Relaxed structures from a DFT study of B substituting for Si at the (131) twin boundary in C54 TiSi2

They can include metastable forms and reference structures, such as a clean host or a free molecule. Learned potentials proposed many of the starting structures, and made any amorphous part.

A bicrystal and its third vector (BSi95Ti48), relaxed in r2SCAN:
144
Lattice="6.2637 7.4844 0.0108 -3.5063 7.4844 -0.0011 0.0334 0.0116 27.3936" pbc="T T T"
Ti 1.402 2.964 0.413
Si 0.339 5.358 0.392
Si -0.901 8.062 0.447
Si 3.981 8.063 0.45
Ti 2.779 10.449 0.414
Si 1.714 12.839 0.404
Si 0.208 0.775 0.93
Si 1.585 8.264 0.94
Ti -2.141 5.872 0.952
Ti 2.744 5.873 0.97
Si -1.057 3.394 1.113
Si 0.321 10.878 1.126
Ti 0.248 6.974 2.62
Ti 5.132 6.973 2.626
Si 1.449 4.503 2.739
Si -0.924 9.432 2.675
Si 3.96 9.432 2.672
Si 2.827 11.988 2.734
Ti 0.146 2.376 3.227
Si -1.003 4.83 3.22
Si 3.883 4.831 3.236
Ti 1.526 9.861 3.24
Si -2.201 7.367 3.288
Si 2.686 7.37 3.304
Ti 2.597 3.519 4.997
Si 1.42 5.993 4.976
Si 0.266 8.521 5.017
Si 5.149 8.521 5.017
Ti 3.974 11.001 4.991
Si 2.797 13.475 4.969
Ti -1.027 6.382 5.53
Ti 3.861 6.383 5.548
Si -2.182 8.853 5.506
Si 2.703 8.854 5.517
Si 0.152 3.905 5.558
Si 1.535 11.389 5.574
Si -1.128 2.493 7.199
Si 0.258 9.985 7.213
Si -2.29 5.035 7.29
Si 2.592 5.041 7.309
Ti -3.451 7.507 7.267
Ti 1.432 7.519 7.287
Ti 1.314 2.9 7.829
Si 0.147 5.384 7.793
Si 1.53 12.858 7.814
Si -1.011 7.91 7.872
Si 3.878 7.904 7.88
Ti 2.696 10.383 7.855
Si -0.002 1.53 9.538
Ti -1.121 4.018 9.524
Si -2.271 6.494 9.522
Si 2.606 6.504 9.537
Si 1.461 9.004 9.577
Ti 0.263 11.506 9.556
Si -1.134 9.395 9.985
Si 1.313 4.429 10.115
Ti 5.048 6.872 10.14
Si 3.837 9.374 10.092
Ti 0.159 6.918 10.157
Si 2.705 11.886 10.155
B 0.261 8.949 11.452
Si 0.067 3.085 11.832
Ti -2.136 8.086 11.89
Ti 2.562 8.072 11.935
Si -1.099 5.627 11.962
Si 3.776 5.61 11.961
Si 1.446 10.53 11.985
Si 5.11 8.483 12.168
Ti 2.49 3.438 12.318
Si 1.345 5.798 12.256
Si 2.754 13.312 12.272
Ti 3.891 10.929 12.364
Si 1.148 2.123 14.091
Ti 0.03 4.521 14.104
Si -1.152 6.959 14.118
Si 2.529 9.617 14.137
Ti 1.421 12.035 14.12
Si 3.746 6.937 14.153
Si 1.248 6.796 14.485
Ti 0.118 9.15 14.488
Ti 4.995 9.131 14.643
Si 2.635 14.217 14.616
Si 2.495 4.133 14.782
Si 3.876 11.608 14.815
Si -1.142 5.581 16.326
Ti -2.315 8.021 16.323
Ti 2.583 8.01 16.31
Si 0.002 3.009 16.41
Si 3.756 5.554 16.355
Si 1.368 10.473 16.382
Ti 1.299 5.148 16.882
Si 0.139 7.647 16.924
Si -1.053 10.158 16.877
Si 3.827 10.157 16.913
Ti 2.675 12.61 16.917
Si 5.025 7.621 16.979
Si 0.019 1.513 18.634
Si 1.403 8.999 18.627
Ti -1.154 3.992 18.656
Si -2.328 6.471 18.677
Si 2.554 6.471 18.677
Ti 0.226 11.47 18.654
Si 1.291 3.605 19.233
Si 0.118 6.14 19.159
Si 4.999 6.133 19.188
Ti -1.039 8.613 19.198
Ti 3.843 8.607 19.213
Si 2.666 11.083 19.244
Si 2.567 5.009 20.88
Ti 1.388 7.479 20.924
Ti 6.272 7.48 20.943
Si 3.942 12.494 20.887
Si 0.226 9.952 20.961
Si 5.111 9.952 20.972
Si 1.295 2.127 21.468
Ti 0.125 4.613 21.487
Si -1.053 7.09 21.523
Si 3.83 7.086 21.542
Si 2.671 9.609 21.475
Ti 1.503 12.092 21.506
Ti 2.566 3.48 23.196
Si 1.413 5.967 23.227
Si 0.219 8.484 23.201
Si 5.103 8.485 23.204
Ti 3.944 10.963 23.201
Si 2.792 13.451 23.231
Si -1.019 5.609 23.717
Si 3.865 5.609 23.733
Si 0.121 3.092 23.78
Ti -2.217 8.106 23.824
Ti 2.666 8.104 23.828
Si 1.498 10.574 23.795
Si 1.39 4.398 25.504
Si 2.768 11.882 25.509
Ti 0.171 6.93 25.567
Ti 5.056 6.931 25.583
Si -0.932 9.392 25.637
Si 3.952 9.391 25.64
Si -2.282 6.456 25.845
Si 2.602 6.455 25.863
Si 0.102 1.706 25.957
Ti -1.034 4.081 26.039
Si 1.479 9.189 25.97
Ti 0.343 11.565 26.052
